Relaxed surfaces of Sr4Sb2O (I4/mmm)

Miller indices refer to the conventional cell with roughly a = 5.0 Å, c = 17.2 Å. A slab's termination, or an adsorbate's site, needn't be the most stable one. Unless it was free, the lattice is the bulk crystal's, which may come from another functional.

A (001) slab (1 O, 2 Sb and 4 Sr atoms), relaxed in r2SCAN+rVV10:
7
Lattice="4.9574 0 0 0 4.9574 0 0 0 21.1886" pbc="T T F"
Sr 0 0 7.807
Sb 2.479 2.479 8.185
O 0 0 10.594
Sr 2.479 0 10.594
Sr 0 2.479 10.594
Sb 2.479 2.479 13.003
Sr 0 0 13.381

A (001) slab with H added as an adsorbate (1 H, 2 O, 4 Sb and 8 Sr atoms), relaxed in r2SCAN+rVV10 with the first 10 atoms held:
15
Lattice="4.9574 4.9574 0 -4.9574 4.9574 0 0 0 21.1886" pbc="T T F"
Sr 0 0 6.557
Sr 0 4.957 6.557
Sb -2.479 2.479 6.935
Sb 2.479 2.479 6.935
O 0 0 9.344
Sr 0 2.479 9.344
Sr -2.479 4.957 9.344
O 0 4.957 9.344
Sr 2.479 4.957 9.344
Sr 0 7.436 9.344
H 0.025 2.478 11.696
Sb -2.312 7.437 11.804
Sb 2.32 7.437 11.797
Sr 0 0.121 12.144
Sr -0.002 4.835 12.147

A (001) slab with H added as an adsorbate (1 H, 2 O, 4 Sb and 8 Sr atoms, net moment 1 μB), relaxed in r2SCAN+rVV10 with the first 10 atoms held:
15
Lattice="4.9574 4.9574 0 -4.9574 4.9574 0 0 0 21.1886" pbc="T T F"
Sr 0 0 6.557
Sr 0 4.957 6.557
Sb -2.479 2.479 6.935
Sb 2.479 2.479 6.935
O 0 0 9.344
Sr 0 2.479 9.344
Sr -2.479 4.957 9.344
O 0 4.957 9.344
Sr 2.479 4.957 9.344
Sr 0 7.436 9.344
Sb 2.424 7.436 11.735
Sb -2.438 7.436 11.76
Sr 0.02 0.159 12.243
Sr 0.02 4.798 12.244
H 0.767 2.482 13.187

A (001) slab with H added as an adsorbate (1 H, 2 O, 4 Sb and 8 Sr atoms, net moment 1 μB), relaxed in r2SCAN+rVV10 with the first 10 atoms held:
15
Lattice="4.9574 4.9574 0 -4.9574 4.9574 0 0 0 21.1886" pbc="T T F"
Sr 0 0 6.557
Sr 0 4.957 6.557
Sb -2.479 2.479 6.935
Sb 2.479 2.479 6.935
O 0 0 9.344
Sr 0 2.479 9.344
Sr -2.479 4.957 9.344
O 0 4.957 9.344
Sr 2.479 4.957 9.344
Sr 0 7.436 9.344
Sb 2.471 7.429 11.743
Sb 2.452 2.452 11.779
Sr 0.02 0.02 12.24
Sr -0.015 4.943 12.168
H -3.462 6.438 13.454

A (001) slab with H added as an adsorbate (1 H, 2 O, 4 Sb and 8 Sr atoms), relaxed in r2SCAN+rVV10 with the first 10 atoms held:
15
Lattice="4.9574 4.9574 0 -4.9574 4.9574 0 0 0 21.1886" pbc="T T F"
Sr 0 0 6.557
Sr 0 4.957 6.557
Sb -2.479 2.479 6.935
Sb 2.479 2.479 6.935
O 0 0 9.344
Sr 0 2.479 9.344
Sr -2.479 4.957 9.344
O 0 4.957 9.344
Sr 2.479 4.957 9.344
Sr 0 7.436 9.344
Sb -2.424 2.478 11.728
Sb 2.41 2.478 11.768
Sr 0.002 5.096 12.22
Sr 0 9.774 12.221
H -0.735 7.434 12.972
